Relaxed point defects in GeCdIn3N5 (P21)

Each is one defect in a periodic cell, named by the atoms that it adds and removes. Nearby atoms may have rearranged, and its site needn't be the most stable one. Unless it was free, the lattice is the bulk crystal's, which may come from another functional.

One interstitial In atom (Cd8Ge8In25N40, charge +1), loosely relaxed in r2SCAN:
81
Lattice="7.0126 -5.611 0.0003 7.0126 5.611 0.0003 -1.7536 0 14.8222" pbc="T T T"
In 3.485 -2.844 0.985
In 7.068 -2.844 0.998
N 3.718 -0.711 0.979
N 6.82 -0.711 0.967
N 10.756 -0.65 1.044
In 3.496 2.819 0.993
In 7.052 2.819 0.986
N 6.787 4.959 1.043
N 5.273 1.788 1.576
N 5.273 -3.707 1.74
Ge 5.272 -0.086 1.773
Cd 1.782 -0.005 1.892
Cd 8.747 0 1.889
Ge 12.279 0.04 1.902
N 8.798 -3.359 2.171
N 8.768 2.264 2.164
N 5.271 -0.45 3.659
Cd 5.345 2.107 3.682
Cd 5.279 -2.771 3.791
N 12.256 -0.179 3.794
Ge 8.828 -2.753 3.946
Ge 8.743 2.872 3.939
N 1.71 -0.879 3.963
N 8.8 -0.893 3.953
In 10.303 0.327 4.736
N 7.233 -3.249 4.833
In 3.471 -0.079 4.829
In 0.174 0.268 4.792
N 7.333 2.034 4.847
N 10.339 2.406 4.84
In 7.059 -0.126 4.874
N 3.274 2.106 4.869
In 5.181 4.002 5.412
N 10.609 -0.635 6.76
In 7.026 -2.756 6.926
In 3.506 -2.732 6.947
N 3.527 -0.591 6.894
In 7.109 2.694 6.931
N 6.946 4.975 6.851
N 7.02 -0.612 6.967
In 3.407 2.658 7.02
N 5.277 -3.41 7.933
In 8.85 -0.009 7.941
N 8.682 -3.485 8.034
In 1.736 -0.032 7.968
In 5.252 0.009 8.015
In 12.26 0.069 8.035
N 8.808 2.144 8.003
N 5.291 2.154 7.978
In 5.254 -2.813 10.028
N 1.966 -0.681 10.006
N 5.07 -0.673 10.036
N 9 -0.669 9.982
In 5.261 2.789 10.035
N 5.07 4.945 10.022
In 8.788 -2.819 10.071
In 8.808 2.777 10.057
N 3.535 -3.763 10.836
N 3.52 1.852 10.825
Ge 3.513 -0.013 10.869
Ge 10.533 -0.014 10.881
Cd 0.019 -0.031 10.982
Cd 7.041 -0.028 10.961
N 7.012 -3.37 11.125
N 7.028 2.245 11.122
N 3.508 -0.582 12.655
N 10.524 -0.596 12.661
Cd 3.524 -2.84 12.897
Ge 7.017 -2.827 12.926
Cd 3.52 2.755 12.892
Ge 7.025 2.784 12.923
N 7.033 -0.958 13.035
N -0.001 -0.959 13.05
N 5.497 -3.499 13.793
In 1.767 -0.016 13.769
In 5.265 -0.018 13.755
In 8.795 -0.029 13.793
In 12.257 -0.025 13.793
N 1.531 2.129 13.793
N 5.503 2.125 13.792
N 8.553 2.112 13.781

One interstitial In atom (Cd8Ge8In25N40, charge +2, atomic moments summing to 0.7 μB), loosely relaxed in r2SCAN:
81
Lattice="7.0126 -5.611 0.0003 7.0126 5.611 0.0003 -1.7536 0 14.8222" pbc="T T T"
In 3.489 -2.871 1.004
In 7.063 -2.87 1.032
N 3.719 -0.735 0.978
N 6.825 -0.734 0.97
In 3.481 2.821 0.957
In 7.067 2.82 0.951
N 6.795 4.957 1.048
N 10.755 -0.651 1.051
N 5.272 1.777 1.487
Ge 5.274 -0.093 1.749
N 5.27 -3.738 1.811
Cd 1.792 0.005 1.882
Cd 8.743 0.01 1.883
Ge 12.284 0.003 1.917
N 8.822 -3.343 2.204
N 8.747 2.276 2.19
Cd 5.311 2.155 3.566
N 5.28 -0.402 3.655
Cd 5.275 -2.726 3.818
N 12.278 -0.303 3.824
Ge 8.724 2.923 3.944
Ge 8.849 -2.693 3.956
N 1.733 -0.831 3.969
N 8.798 -0.836 3.967
N 7.267 -3.231 4.844
In 3.49 -0.017 4.821
In 0.163 0.279 4.787
In 10.364 0.306 4.751
In 7.058 -0.043 4.863
N 3.363 2.222 4.888
N 7.214 2.187 4.86
N 10.3 2.399 4.851
In 5.226 3.896 5.495
N 10.64 -0.695 6.752
N 6.898 4.92 6.814
In 3.518 -2.688 6.938
In 7.006 -2.703 6.92
N 3.507 -0.536 6.884
N 7.033 -0.548 6.956
In 7.192 2.666 7.008
In 3.327 2.654 7.072
N 5.272 -3.404 7.91
N 5.282 2.211 7.897
In 1.699 -0.049 7.965
In 5.246 0.044 8
In 8.884 -0.038 7.956
In 12.254 0.079 8.038
N 8.885 2.111 8.036
N 8.605 -3.511 8.057
In 5.247 -2.818 10.015
N 1.957 -0.695 9.993
N 5.069 -0.671 10.004
N 9.009 -0.693 9.987
In 5.262 2.792 10.014
N 5.072 4.94 10.014
In 8.766 -2.839 10.1
In 8.825 2.764 10.091
Ge 3.513 -0.024 10.849
N 3.527 1.839 10.787
N 3.55 -3.78 10.851
Ge 10.539 -0.029 10.887
Cd 0.014 -0.046 10.99
Cd 7.039 -0.047 10.961
N 6.985 -3.388 11.131
N 7.024 2.227 11.107
N 3.505 -0.593 12.634
N 10.525 -0.62 12.661
Cd 3.527 -2.851 12.907
Ge 7.002 -2.842 12.929
Cd 3.522 2.73 12.873
Ge 7.026 2.764 12.916
N 7.031 -0.975 13.034
N -0.005 -0.981 13.052
N 5.492 -3.51 13.82
In 1.766 -0.037 13.764
In 5.259 -0.043 13.752
In 8.794 -0.042 13.789
In 12.256 -0.037 13.791
N 1.525 2.11 13.771
N 5.504 2.101 13.773
N 8.552 2.099 13.789

N in place of one Cd atom (Cd7Ge8In24N41, charge +1), loosely relaxed in r2SCAN:
80
Lattice="7.0126 -5.611 0.0003 7.0126 5.611 0.0003 -1.7536 0 14.8222" pbc="T T T"
In 3.474 -2.86 1.028
In 7.013 -2.812 1.028
N 6.765 -0.664 1.006
N 10.734 -0.649 0.972
In 3.48 2.819 1.031
In 7.011 2.776 1.046
N 6.777 4.923 1.031
N 3.711 -0.707 1.094
N 5.252 -3.753 1.784
N 5.234 1.857 1.789
Ge 5.254 -0.011 1.908
Cd 8.76 -0.038 1.904
Ge 12.257 -0.012 1.875
Cd 1.719 -0.033 1.965
N 8.756 -3.38 2.167
N 8.751 2.227 2.186
N 5.267 -0.54 3.727
N 12.263 -0.547 3.693
Cd 5.246 -2.819 3.846
Cd 5.24 2.791 3.859
Ge 8.759 -2.812 3.955
N 1.732 -0.941 4.034
N 8.764 -0.945 3.981
Ge 8.756 2.805 3.971
N 7.203 -3.458 4.816
In -0.005 -0.001 4.818
In 3.473 -0.002 4.782
In 7.056 0.001 4.788
In 10.494 0.009 4.771
N 3.285 2.148 4.848
N 7.201 2.155 4.833
N 10.307 2.165 4.843
In 7.048 -2.8 6.849
N 10.535 -0.621 6.811
In 3.466 -2.795 6.891
N 0.003 -0.613 6.91
N 3.521 -0.64 6.874
N 7.05 -0.644 6.881
In 3.441 2.854 6.885
In 7.057 2.852 6.862
In 5.286 0.119 7.671
N 5.276 -3.432 7.882
In 1.777 0.047 7.926
In 8.809 0.034 7.929
In 12.244 -0.021 7.9
N 5.26 2.211 7.901
N 8.734 -3.43 7.991
N 8.743 2.184 7.973
N 2.012 -0.711 9.948
N 9.05 -0.638 9.917
In 5.339 -3.191 9.982
In 8.739 -2.704 10.015
In 8.743 2.691 10.042
In 5.239 2.825 9.981
N 5.081 5.008 9.972
N 5.685 -0.596 10.108
N 6.556 -0.162 10.709
N 3.518 -3.74 10.833
Ge 10.51 -0.02 10.845
N 3.485 1.903 10.815
Cd -0.002 -0.166 11.027
N 7.061 -3.453 11.145
Ge 3.134 0.153 11.068
N 6.96 2.473 11.114
N 10.505 -0.566 12.634
N 3.454 -0.568 12.699
Cd 3.483 -2.855 12.906
Cd 3.495 2.813 12.936
Ge 6.985 2.808 12.938
Ge 6.988 -2.835 12.95
N 6.962 -0.998 13.045
N -0.016 -0.933 13.128
In 8.708 -0.023 13.696
N 5.451 -3.49 13.807
In 5.266 -0.003 13.774
In 12.215 -0.016 13.824
N 1.52 2.126 13.811
N 5.458 2.138 13.81
N 8.515 2.129 13.792
In 1.711 -0.009 13.928

N in place of one Cd atom (Cd7Ge8In24N41, charge +3), loosely relaxed in r2SCAN:
80
Lattice="7.0126 -5.611 0.0003 7.0126 5.611 0.0003 -1.7536 0 14.8222" pbc="T T T"
In 3.803 -2.845 0.822
N 3.97 -0.722 0.973
N 10.865 -0.621 0.981
In 6.989 2.74 0.986
In 3.528 2.916 0.99
N 6.915 4.893 1.031
In 7.175 -2.778 1.058
N 7.181 -0.428 1.539
N 5.405 -3.739 1.805
N 5.234 1.905 1.825
Cd 1.889 -0.123 1.851
Ge 12.354 -0.035 1.861
Ge 5.266 0.086 2.044
N 8.86 -3.455 2.123
N 8.348 1.452 2.36
N 8.065 0.161 2.46
N 8.499 -0.571 3.523
N 12.248 -0.524 3.679
N 5.167 -0.522 3.794
Ge 8.703 -2.936 3.866
Cd 5.203 -2.808 3.86
N 1.68 -1.077 3.893
Cd 5.189 2.84 3.885
Ge 8.67 2.679 4.112
In 10.44 0.023 4.673
N 7.18 -3.436 4.779
In -0.025 -0.053 4.815
In 3.352 -0.022 4.825
N 10.277 2.148 4.837
N 3.211 2.217 4.814
N 7.092 2.159 4.914
In 6.836 0.039 4.988
N 10.466 -0.634 6.712
N 3.489 -0.624 6.843
In 3.459 -2.776 6.918
In 7.035 -2.829 6.882
N -0.009 -0.596 6.895
In 3.442 2.834 6.904
N 6.999 -0.673 6.951
In 7.01 2.866 6.963
N 5.253 -3.442 7.866
In 8.8 0.024 7.929
In 12.199 0.016 7.871
N 5.232 2.173 7.887
N 8.735 -3.446 7.979
In 1.77 0.023 7.977
In 5.206 0.02 7.959
N 8.735 2.17 7.975
In 5.275 -2.813 9.949
N 5.075 4.967 9.924
In 8.797 -2.809 10.024
N 1.99 -0.653 10.024
N 5.092 -0.653 9.992
N 9.004 -0.653 9.97
In 5.246 2.808 9.968
In 8.8 2.803 10.023
N 3.546 -3.74 10.776
Ge 10.557 0.006 10.825
N 3.533 1.869 10.814
Cd 0.005 -0.016 10.939
Ge 3.551 0.007 10.859
Cd 7.062 -0.007 10.928
N 7.014 -3.349 11.119
N 7.01 2.278 11.108
N 10.577 -0.542 12.624
N 3.582 -0.555 12.686
Cd 3.579 -2.822 12.795
Cd 3.516 2.818 12.84
Ge 7.036 -2.807 12.92
Ge 7.033 2.837 12.9
N 7.064 -0.939 13.038
N 0.05 -0.913 13.059
In 5.364 0.052 13.716
N 8.567 2.125 13.734
N 5.5 -3.417 13.845
In 1.826 0.037 13.758
In 8.837 -0.034 13.794
In 12.29 0.005 13.795
N 1.553 2.158 13.805
N 5.509 2.165 13.792

N in place of one Cd atom (Cd7Ge8In24N41, charge -1), loosely relaxed in r2SCAN:
80
Lattice="7.0126 -5.611 0.0003 7.0126 5.611 0.0003 -1.7536 0 14.8222" pbc="T T T"
In 7.127 -2.908 1.018
N 3.942 -0.756 0.985
N 10.813 -0.693 0.993
In 7.083 2.741 1.034
In 10.557 2.677 1.004
In 3.524 2.826 1.011
N 6.846 4.918 0.996
N 5.337 -3.772 1.779
N 7.016 -0.8 1.76
Ge 12.311 -0.042 1.841
N 5.291 1.845 1.799
Cd 1.85 -0.221 1.927
Ge 5.248 0.008 2.046
N 8.846 -3.542 2.123
N 8.831 2.577 2.145
N 7.851 -0.18 2.655
N 8.585 -0.945 3.656
N 12.242 -0.527 3.678
Ge 8.706 -2.876 3.848
Cd 5.205 -2.791 3.824
N 5.128 -0.5 3.845
Cd 5.238 2.83 3.847
Ge 8.748 2.885 3.942
N 1.69 -0.861 4.098
In 10.387 0.031 4.592
N 7.171 -3.425 4.783
In -0.064 0.029 4.845
In 6.93 0.102 4.841
N 7.199 2.226 4.825
N 10.271 2.175 4.807
N 3.24 2.273 4.813
In 3.382 0.097 4.889
N 10.474 -0.57 6.698
In 7.032 -2.758 6.833
In 3.459 -2.762 6.854
N -0.042 -0.577 6.931
N 3.498 -0.606 6.894
N 7.001 -0.598 6.881
In 3.45 2.893 6.875
In 7.033 2.884 6.868
N 5.261 -3.399 7.851
N 8.732 -3.408 7.948
In 5.233 0.048 7.938
In 8.786 0.058 7.901
In 12.185 0.056 7.881
N 5.252 2.212 7.853
In 1.754 0.048 7.962
N 8.737 2.207 7.959
In 5.269 -2.806 9.945
N 8.994 -0.635 9.945
N 5.067 4.976 9.929
In 8.802 -2.794 10.004
N 1.981 -0.643 10.003
N 5.087 -0.646 9.972
In 5.261 2.816 9.95
In 8.804 2.812 10.016
N 3.545 -3.74 10.782
Ge 10.541 0.001 10.83
N 3.54 1.874 10.779
Ge 3.547 0.005 10.858
Cd 0.007 -0.031 10.964
Cd 7.031 -0.01 10.966
N 7.027 -3.361 11.083
N 7.015 2.27 11.094
N 10.554 -0.593 12.61
N 3.584 -0.558 12.658
Cd 3.554 -2.825 12.853
Ge 7.055 -2.842 12.902
Cd 3.562 2.738 12.87
Ge 7.045 2.763 12.927
N 0.048 -0.97 13.047
N 7.068 -0.975 13.001
N 5.521 -3.501 13.775
In 8.819 -0.058 13.818
In 1.835 -0.039 13.8
In 12.284 -0.049 13.781
N 1.565 2.107 13.786
N 5.523 2.077 13.808
N 8.594 2.103 13.758
In 5.342 -0.103 13.932

N in place of one Cd atom (Cd7Ge8In24N41, charge +2, atomic moments summing to 0.8 μB), loosely relaxed in r2SCAN:
80
Lattice="7.0126 -5.611 0.0003 7.0126 5.611 0.0003 -1.7536 0 14.8222" pbc="T T T"
In 7.118 -2.768 1.041
In 10.523 -2.691 0.979
N 3.934 -0.826 1.02
N 10.865 -0.604 0.982
In 10.58 2.573 0.99
In 6.99 2.73 1.013
N 6.92 4.882 1.028
N 7.168 -0.423 1.454
N 5.379 -3.751 1.799
N 5.21 1.872 1.795
Cd 1.887 -0.08 1.863
Ge 12.374 -0.035 1.862
Ge 5.262 0.04 2.032
N 8.824 -3.421 2.102
N 8.499 1.548 2.292
N 8.17 0.149 2.365
N 8.539 -0.6 3.554
N 12.281 -0.53 3.683
Ge 8.698 -2.811 3.827
N 5.178 -0.513 3.804
Cd 5.2 -2.8 3.854
N 1.691 -1.067 3.896
Cd 5.207 2.821 3.865
Ge 8.666 2.674 4.065
In 10.463 0.019 4.661
N 7.193 -3.39 4.767
In 0.007 -0.01 4.804
In 3.358 0.015 4.81
N 10.271 2.145 4.824
N 3.205 2.259 4.782
N 7.101 2.16 4.907
In 6.886 0.035 4.951
N 10.46 -0.623 6.714
N 3.479 -0.61 6.834
In 3.45 -2.769 6.894
In 7.029 -2.816 6.876
N 6.993 -0.656 6.938
N -0.013 -0.575 6.891
In 3.434 2.839 6.883
In 7.001 2.88 6.938
N 5.243 -3.429 7.862
In 5.204 0.028 7.949
In 8.786 0.039 7.926
In 12.191 0.028 7.87
N 5.226 2.187 7.882
N 8.732 -3.438 7.975
In 1.767 0.029 7.986
N 8.725 2.191 7.974
N 5.075 4.974 9.923
In 5.264 -2.813 9.957
In 8.798 -2.803 10.024
N 1.997 -0.652 10.035
N 5.086 -0.65 9.988
N 9 -0.643 9.968
In 5.247 2.813 9.971
In 8.801 2.804 10.034
N 3.541 -3.735 10.806
Ge 10.555 0.008 10.828
N 3.534 1.872 10.812
Cd 0.009 -0.017 10.949
Ge 3.558 0.008 10.884
Cd 7.044 -0.013 10.952
N 7.015 -3.348 11.112
N 7.009 2.273 11.113
N 10.587 -0.568 12.619
N 3.61 -0.542 12.715
Cd 3.547 -2.816 12.853
Ge 7.04 -2.824 12.921
Cd 3.528 2.777 12.861
Ge 7.034 2.819 12.917
N 7.073 -0.954 13.044
N 0.053 -0.924 13.048
N 5.501 -3.432 13.836
In 1.834 -0.029 13.814
In 5.389 0.03 13.819
In 8.851 -0.032 13.775
In 12.298 -0.005 13.795
N 1.551 2.117 13.805
N 8.564 2.125 13.765
N 5.512 2.153 13.812

N in place of one Ge atom (Cd8Ge7In24N41, charge +1), loosely relaxed in r2SCAN:
80
Lattice="7.0126 -5.611 0.0003 7.0126 5.611 0.0003 -1.7536 0 14.8222" pbc="T T T"
N 3.742 -0.646 0.931
N 6.767 -0.646 0.916
In 3.489 -2.806 1.019
In 7.019 -2.804 1.016
N 10.734 -0.658 1.038
In 3.483 2.798 1.019
In 7.026 2.8 1.013
N 6.788 4.952 1.013
N 5.256 -3.735 1.778
Ge 5.262 0.009 1.849
N 5.256 1.879 1.766
Cd 1.759 -0.019 1.932
Cd 8.731 -0.022 1.942
Ge 12.278 0.003 1.904
N 8.753 -3.355 2.174
N 8.76 2.252 2.171
N 5.265 -0.529 3.671
N 12.286 -0.526 3.726
Cd 5.258 -2.817 3.861
Cd 5.26 2.797 3.854
Ge 8.752 -2.795 3.976
N 1.738 -0.923 4.006
N 8.728 -0.922 4.023
Ge 8.758 2.816 3.972
In 3.49 0.008 4.793
In 10.491 0.006 4.801
N 3.296 2.171 4.839
N 10.308 2.164 4.838
N 7.207 -3.446 4.859
In 0.025 0.001 4.883
In 7.004 0.003 4.877
N 7.211 2.166 4.854
N 3.538 -0.653 6.841
In 3.482 -2.804 6.891
In 7.037 -2.779 6.908
N 10.544 -0.592 6.87
In 7.049 2.833 6.905
In 3.482 2.863 6.883
N 0.029 -0.611 7.005
N 6.972 -0.61 6.999
N 5.261 2.178 7.897
N 5.27 -3.405 7.959
N 8.77 -3.439 7.975
In 1.862 0.036 7.973
In 5.176 0.035 7.998
In 8.798 0.027 7.976
In 12.258 0.026 7.997
N 8.758 2.203 8.03
In 8.796 -2.927 10.034
In 5.177 -2.75 10.026
N 8.978 -0.748 10.009
In 5.24 2.683 9.987
N 5.054 4.859 10.02
N 2.259 -0.525 10.149
In 8.858 2.866 10.064
N 4.778 -0.528 10.157
N 3.521 -3.807 10.824
N 3.509 0.012 10.847
N 3.52 1.508 10.806
Ge 10.52 -0.058 10.876
Cd 0.002 -0.014 10.958
Cd 7.025 -0.013 10.96
N 6.97 -3.335 11.096
N 7.046 2.278 11.094
N 3.504 -0.479 12.294
N 10.513 -0.63 12.662
Cd 3.509 -2.799 12.837
Cd 3.509 2.72 12.838
Ge 7 -2.804 12.916
Ge 7.018 2.806 12.915
N -0.006 -0.935 13.015
N 7.021 -0.935 13.018
In 1.784 0.001 13.686
In 5.227 0.001 13.675
N 5.461 -3.454 13.781
In 8.787 -0.011 13.811
In 12.248 -0.009 13.793
N 1.523 2.144 13.772
N 5.488 2.142 13.774
N 8.562 2.158 13.777

N in place of one Ge atom (Cd8Ge7In24N41, charge -1), loosely relaxed in r2SCAN:
80
Lattice="7.0126 -5.611 0.0003 7.0126 5.611 0.0003 -1.7536 0 14.8222" pbc="T T T"
N 3.782 -0.61 0.896
In 3.502 -2.765 1.003
In 7.023 -2.809 1.04
N 6.806 -0.654 1.036
N 10.741 -0.657 1.026
In 3.494 2.795 1.002
In 7.043 2.843 1.05
N 6.791 4.991 1.018
N 5.245 -3.722 1.789
N 5.27 1.897 1.776
Cd 1.797 -0.009 1.906
Ge 5.27 0.025 1.877
Ge 12.264 0.016 1.899
Cd 8.778 -0.005 1.984
N 8.771 -3.35 2.179
N 8.788 2.268 2.174
N 5.234 -0.516 3.689
N 12.242 -0.526 3.7
Cd 5.231 -2.801 3.875
Cd 5.239 2.802 3.87
Ge 8.747 -2.793 3.982
N 1.732 -0.918 3.978
N 8.717 -0.923 4.044
Ge 8.757 2.818 3.975
N 7.19 -3.44 4.839
In -0.011 0.007 4.813
In 3.467 0.003 4.831
In 10.476 0.008 4.835
N 3.284 2.169 4.846
N 7.2 2.151 4.819
In 6.982 -0.008 4.897
N 10.296 2.169 4.853
N 6.894 4.957 6.844
In 3.425 -2.818 6.931
In 6.997 -2.781 6.913
N 3.478 -0.664 6.863
N 10.487 -0.617 6.874
In 3.442 2.841 6.909
In 7.009 2.801 6.884
N 6.89 -0.62 7
N 8.727 -3.473 7.947
In 1.677 -0.029 7.897
N 5.229 2.169 7.91
N 5.234 -3.412 7.963
In 8.736 -0.047 8.009
In 12.215 0.018 7.97
N 8.696 2.105 7.987
In 5.1 0.029 8.056
N 1.69 -0.577 9.897
In 5.151 -2.753 10.044
N 8.984 -0.892 10.015
In 5.313 2.755 9.985
In 8.753 2.942 9.993
N 4.977 4.879 9.984
In 8.842 -3.163 10.062
N 4.91 -0.48 10.275
Ge 10.467 -0.061 10.844
N 10.439 1.818 10.771
Cd -0.125 -0.011 10.93
Cd 7.131 -0.07 10.975
N 3.778 1.526 10.97
N 6.944 -3.315 11.122
N 7.036 2.193 11.138
N 4.078 0.209 11.17
N 3.726 -0.41 12.377
N 10.541 -0.58 12.658
Cd 3.531 -2.771 12.77
Ge 7.014 -2.791 12.925
Cd 3.556 2.793 12.892
Ge 7.037 2.807 12.916
N 0.02 -0.935 13.033
N 7.063 -0.926 13.076
In 1.845 0.009 13.6
N 5.467 -3.424 13.802
In 5.335 0.024 13.841
In 8.827 0.025 13.809
In 12.285 0.021 13.783
N 1.549 2.145 13.764
N 5.526 2.163 13.84
N 8.599 2.188 13.78

N in place of one In atom (Cd8Ge8In23N41, charge +2), loosely relaxed in r2SCAN:
80
Lattice="7.0126 -5.611 0.0003 7.0126 5.611 0.0003 -1.7536 0 14.8222" pbc="T T T"
In 3.498 -2.822 1.019
In 7.025 -2.815 1.016
N 3.7 -0.667 1.049
N 6.8 -0.661 1.02
In 3.479 2.787 1.039
In 7.036 2.775 1.027
N 10.745 -0.671 1.057
N 6.79 4.931 1.052
N 5.263 -3.743 1.792
N 5.258 1.868 1.791
Ge 5.257 -0.002 1.854
Cd 8.778 -0.017 1.947
Ge 12.276 0.003 1.915
Cd 1.728 -0.02 1.974
N 8.744 -3.349 2.21
N 8.784 2.266 2.21
N 5.261 -0.555 3.667
Cd 5.256 -2.825 3.846
N 12.28 -0.491 3.756
Cd 5.255 2.864 3.825
Ge 8.736 -2.775 3.988
Ge 8.795 2.835 3.993
N 1.763 -0.908 4.126
N 8.748 -0.904 4.093
In 3.527 0.082 4.692
In 6.996 0.075 4.702
N 3.299 2.195 4.814
N 7.211 2.193 4.805
N 7.2 -3.411 4.895
In 0.008 0.023 4.904
In 10.507 0.029 4.862
N 10.327 2.207 4.914
In 3.602 -2.685 6.926
In 6.929 -2.691 6.897
N 10.523 -0.711 6.901
N 4.08 -0.365 6.871
N 6.469 -0.366 6.901
In 3.423 2.744 6.871
In 7.092 2.751 6.854
N 7.039 4.91 6.983
N 5.273 0.258 7.132
N 5.267 1.575 7.476
N 5.28 -3.473 7.945
N 8.671 -3.383 7.955
In 12.261 -0.01 7.992
In 1.792 0.079 8.009
In 8.84 0.089 7.996
N 8.826 2.23 7.951
In 8.752 -2.812 10.046
In 5.242 -2.743 10.02
N 1.976 -0.675 9.975
N 5.065 -0.66 10.041
N 8.953 -0.667 9.981
In 8.824 2.79 10.045
N 5.057 4.841 9.99
In 5.246 2.702 10.151
N 3.542 -3.802 10.79
N 3.479 1.83 10.789
Ge 3.555 -0.058 10.858
Cd 6.968 -0.067 10.943
Ge 10.522 -0.047 10.862
Cd -0.002 -0.047 10.981
N 7 -3.4 11.124
N 7.056 2.228 11.12
N 10.51 -0.61 12.648
N 3.455 -0.576 12.674
Cd 3.514 -2.849 12.863
Ge 7.004 -2.838 12.935
Cd 3.483 2.736 12.907
Ge 7.018 2.776 12.95
N -0.018 -0.97 13.045
N 7.019 -0.972 13.055
N 5.474 -3.502 13.806
In 1.74 -0.028 13.813
In 5.235 -0.049 13.769
In 8.776 -0.04 13.806
In 12.243 -0.038 13.81
N 1.514 2.119 13.822
N 5.481 2.108 13.797
N 8.552 2.114 13.802

N in place of one In atom (Cd8Ge8In23N41, charge -2), loosely relaxed in r2SCAN:
80
Lattice="7.0126 -5.611 0.0003 7.0126 5.611 0.0003 -1.7536 0 14.8222" pbc="T T T"
In 3.5 -2.788 1.011
In 7.02 -2.787 1.013
N 3.707 -0.635 1.027
N 6.8 -0.633 1.007
N 10.745 -0.639 1.039
In 3.483 2.82 1.031
In 7.037 2.81 1.039
N 6.793 4.966 1.036
N 5.261 -3.715 1.784
N 5.257 1.9 1.783
Ge 5.26 0.024 1.857
Ge 12.278 0.025 1.912
Cd 1.744 0.012 1.993
Cd 8.767 0.016 1.968
N 8.743 -3.324 2.178
N 8.793 2.291 2.187
N 5.271 -0.53 3.644
N 12.286 -0.466 3.738
Cd 5.264 -2.801 3.87
Cd 5.264 2.862 3.867
Ge 8.745 -2.758 3.976
N 8.752 -0.884 4.043
Ge 8.799 2.855 3.988
N 1.777 -0.882 4.073
In 3.556 0.056 4.783
In 6.987 0.051 4.791
N 3.297 2.194 4.779
N 7.228 2.192 4.775
N 7.207 -3.382 4.885
In 0.031 0.041 4.923
In 10.501 0.047 4.873
N 10.337 2.235 4.903
In 7.02 2.762 6.849
In 6.97 -2.69 6.942
N 10.482 -0.683 6.895
N 4.062 -0.407 6.902
N 6.52 -0.404 6.932
In 3.505 2.76 6.857
In 3.576 -2.689 6.977
N 0.066 -0.682 6.973
N 5.282 0.159 7.354
N 5.279 1.553 7.596
N 5.293 -3.503 7.942
N 8.741 -3.427 7.943
N 8.771 2.185 7.938
In 1.913 0.017 7.982
In 8.705 0.024 7.969
In 12.261 -0.042 7.982
In 5.254 2.526 9.85
In 8.782 -2.853 10.024
In 5.24 -2.772 9.996
N 1.959 -0.692 10.019
N 8.94 -0.693 10.006
In 8.782 2.761 10.019
N 5.032 4.782 9.983
N 5.045 -0.69 10.111
N 3.529 -3.814 10.79
Ge 10.522 -0.076 10.842
N 3.499 1.81 10.832
Cd -0.046 -0.092 10.916
Ge 3.523 -0.071 10.899
Cd 6.973 -0.068 10.94
N 7.004 -3.407 11.13
N 7.012 2.22 11.125
N 3.453 -0.589 12.721
N 10.503 -0.585 12.663
Cd 3.501 -2.856 12.834
Ge 7.004 -2.83 12.926
Cd 3.514 2.765 12.85
Ge 6.997 2.784 12.92
N -0.024 -0.955 13.042
N 7.009 -0.963 13.071
N 5.472 -3.48 13.809
In 1.723 -0.003 13.8
In 5.233 -0.019 13.769
In 8.768 -0.015 13.793
In 12.243 -0.017 13.793
N 1.523 2.145 13.817
N 5.478 2.134 13.822
N 8.534 2.136 13.806

N in place of one In atom (Cd8Ge8In23N41, charge +3, atomic moments summing to 0.7 μB), loosely relaxed in r2SCAN:
80
Lattice="7.0126 -5.611 0.0003 7.0126 5.611 0.0003 -1.7536 0 14.8222" pbc="T T T"
In 3.492 -2.834 1.017
In 7.027 -2.828 1.02
N 3.706 -0.679 1.044
N 6.804 -0.672 1.026
N 10.741 -0.683 1.049
In 3.479 2.776 1.036
In 7.036 2.773 1.031
N 6.793 4.924 1.044
N 5.259 -3.754 1.777
N 5.258 1.858 1.789
Ge 5.26 -0.009 1.855
Ge 12.277 -0.006 1.903
Cd 1.73 -0.031 1.974
Cd 8.78 -0.026 1.954
N 8.748 -3.364 2.207
N 8.781 2.254 2.208
N 5.261 -0.563 3.673
N 12.28 -0.497 3.743
Cd 5.256 -2.836 3.823
Cd 5.254 2.856 3.819
Ge 8.738 -2.783 3.982
Ge 8.795 2.83 3.988
N 1.766 -0.911 4.124
N 8.747 -0.912 4.094
In 3.527 0.075 4.689
In 6.999 0.073 4.688
In 10.509 0.031 4.839
N 3.302 2.185 4.817
N 7.209 2.187 4.806
N 7.195 -3.409 4.884
In 0.008 0.028 4.88
N 10.332 2.208 4.902
In 7.097 2.771 6.843
In 3.594 -2.7 6.909
In 6.93 -2.697 6.88
N 10.516 -0.693 6.884
N 4.081 -0.357 6.933
In 3.422 2.766 6.86
N 6.484 -0.356 6.951
N 7.04 4.928 6.967
N 5.28 0.269 7.195
N 5.272 1.592 7.554
N 5.279 -3.464 7.937
N 8.671 -3.36 7.949
N 8.825 2.248 7.948
In 12.257 -0.009 7.963
In 1.784 0.105 7.989
In 8.83 0.107 7.976
In 5.259 -2.851 10.006
In 8.753 -2.789 10.031
N 1.973 -0.661 9.954
N 8.958 -0.649 9.962
In 8.818 2.798 10.036
N 5.051 4.855 9.967
In 5.247 2.716 10.106
N 5.07 -0.717 10.235
N 3.533 -3.793 10.796
N 3.483 1.85 10.776
Ge 3.454 -0.008 10.905
Ge 10.522 -0.045 10.859
Cd -0.015 -0.058 10.978
Cd 7.06 -0.022 10.984
N 7.011 -3.395 11.115
N 7.044 2.243 11.105
N 10.51 -0.609 12.642
N 3.471 -0.583 12.674
Cd 3.51 -2.868 12.884
Ge 7 -2.844 12.933
Cd 3.492 2.748 12.911
Ge 7.013 2.776 12.945
N -0.013 -0.969 13.032
N 7.007 -0.97 13.025
N 5.476 -3.503 13.804
In 1.731 -0.03 13.827
In 5.244 -0.039 13.797
In 8.776 -0.047 13.811
In 12.246 -0.041 13.81
N 1.518 2.119 13.808
N 5.479 2.112 13.796
N 8.545 2.107 13.794
